Relaxed structures from a DFT study of interstitial O next to interstitial O in ZrO2 (P21/c)

They can include metastable forms, forms that only their symmetry keeps from distorting, and reference structures, such as a clean host or a free molecule. Many lattices were held, and may come from another functional. Learned potentials proposed many of the starting structures, and made any amorphous part.

A supercell with the defect (98 O and 48 Zr atoms, charge -2), relaxed in r2SCAN:
146
Lattice="-4.2917 -10.4497 -5.2508 4.2917 -10.4497 5.2508 -11.1685 5.2249 5.2802" pbc="T T T"
Zr -3.372 -10.149 -3.65
O -2.906 -8.123 -2.923
O -5.13 -9.135 -2.735
O -4.533 -11.854 -2.538
O -4.599 -6.51 -2.482
O -2.635 -14.825 -1.821
O -7.801 -9.571 -1.798
O -2.614 -4.326 -1.842
Zr -6.025 -10.662 -1.519
Zr -6.09 -5.438 -1.506
O -3.035 -10.027 -1.398
Zr -3.797 -13.285 -1.115
Zr -8.983 -8.057 -1.081
Zr -3.819 -8.059 -1.054
O -2.106 -17.39 -0.789
O -1.993 -12.328 -0.841
O -7.264 -12.148 -0.789
O -7.291 -6.929 -0.762
O -12.432 -6.894 -0.746
O -2.19 -6.8 -0.675
O -0.238 -19.587 -0.095
O -5.383 -14.404 -0.129
O -0.222 -14.431 -0.114
O -10.564 -9.171 -0.091
O -5.438 -9.184 -0.068
O -0.249 -9.141 -0.135
O -10.474 -3.96 -0.143
O -5.381 -3.953 -0.12
O -0.23 -3.946 -0.134
O -4.918 -11.744 0.124
O -4.95 -6.501 0.142
O -10.079 -6.505 0.152
O -13.142 -3.909 0.4
O -3.06 -13.952 0.809
O -8.218 -8.737 0.824
O -8.142 -3.538 0.779
O -3.043 -3.521 0.787
O -3.072 -8.663 0.882
Zr -1.344 -18.057 1.131
Zr -1.319 -12.865 1.099
Zr -6.495 -12.838 1.1
Zr -6.474 -7.65 1.13
Zr -1.327 -7.586 1.116
Zr -11.698 -2.51 1.092
Zr -6.478 -2.39 1.111
Zr -1.326 -2.39 1.1
Zr -11.647 -7.582 1.162
Zr 0.933 -15.479 1.52
Zr -4.267 -15.448 1.521
Zr -9.414 -10.227 1.55
Zr -4.232 -10.234 1.502
Zr 0.905 -10.225 1.515
Zr -9.324 -5.036 1.525
Zr -4.236 -5.014 1.521
Zr 0.908 -5.005 1.512
Zr -4.243 0.217 1.54
O -2.594 -16.583 1.834
O -2.511 -11.335 1.792
O -7.698 -0.907 1.848
O -2.563 -0.918 1.833
O -7.708 -11.366 1.861
O -7.651 -6.164 1.881
O -12.871 -6.099 1.917
O -2.529 -6.112 1.88
O -5.824 -14.323 2.492
O -0.666 -14.323 2.509
O -10.99 -9.11 2.533
O -5.825 -9.127 2.54
O -0.661 -9.108 2.509
O -10.699 -3.914 2.497
O -5.794 -3.89 2.506
O -0.664 -3.911 2.495
O -5.831 1.343 2.521
O -10.509 -11.792 2.748
O -5.35 -11.783 2.748
O -0.182 -11.786 2.749
O -12.735 -3.28 2.739
O -5.38 -17.005 2.774
O -10.518 -6.57 2.773
O -5.308 -6.589 2.763
O -0.188 -6.573 2.751
O -10.471 -1.336 2.793
O -5.359 -1.336 2.751
O -8.552 -14.68 3.217
O -3.492 -14.759 3.406
O -3.481 -9.584 3.429
O 1.675 -9.547 3.433
O -3.467 -4.319 3.414
O -8.649 -9.549 3.456
O -8.514 -4.317 3.462
O -8.631 0.915 3.451
Zr -6.95 -15.868 3.742
Zr -1.753 -10.67 3.728
Zr -1.766 -5.447 3.743
Zr -12.069 -0.237 3.741
Zr -6.922 -0.207 3.744
Zr -12.065 -10.683 3.762
Zr -6.937 -10.688 3.766
Zr -6.883 -5.468 3.756
Zr -12.208 -5.373 3.779
Zr -9.825 -13.343 4.137
Zr -4.675 -13.267 4.145
Zr 0.478 -13.292 4.139
Zr -9.797 -2.849 4.14
Zr -4.665 -2.826 4.14
Zr -4.677 -8.091 4.165
Zr 0.473 -8.059 4.159
Zr -9.858 -8.028 4.168
Zr -9.835 2.414 4.179
O 2.193 -12.166 4.446
O -8.155 -12.164 4.489
O -2.948 -12.162 4.454
O -2.975 -6.952 4.47
O -8.118 -6.946 4.48
O -8.103 -1.708 4.479
O -1.108 -9.188 5.134
O -6.231 -3.955 5.148
O -6.27 -9.198 5.163
O -10.917 -11.739 5.404
O -5.774 -11.745 5.385
O -0.616 -11.722 5.375
O -10.942 -6.459 5.404
O -5.777 -6.527 5.385
O -0.643 -6.504 5.381
O -10.922 -1.269 5.394
O -5.77 -1.267 5.383
O -10.941 4 5.412
O -3.875 -3.542 5.977
O -3.915 -8.771 6.057
O -9.107 -8.675 6.093
O 1.217 -8.724 6.057
O -9.058 -3.513 6.068
O -9.076 1.745 6.095
Zr -7.367 -7.619 6.386
Zr -2.213 -7.631 6.369
Zr -7.346 -2.387 6.37
Zr -5.104 -5.002 6.747
Zr -5.148 -10.263 6.799
O -8.43 -11.209 7.018
O -3.42 -6.165 7.092
O -8.542 -6.103 7.115
O -8.549 -0.903 7.099
O -6.669 -9.081 7.79
O -6.687 -3.895 7.776
O -6.206 -6.546 8.028
Zr -7.777 -5.437 9.029
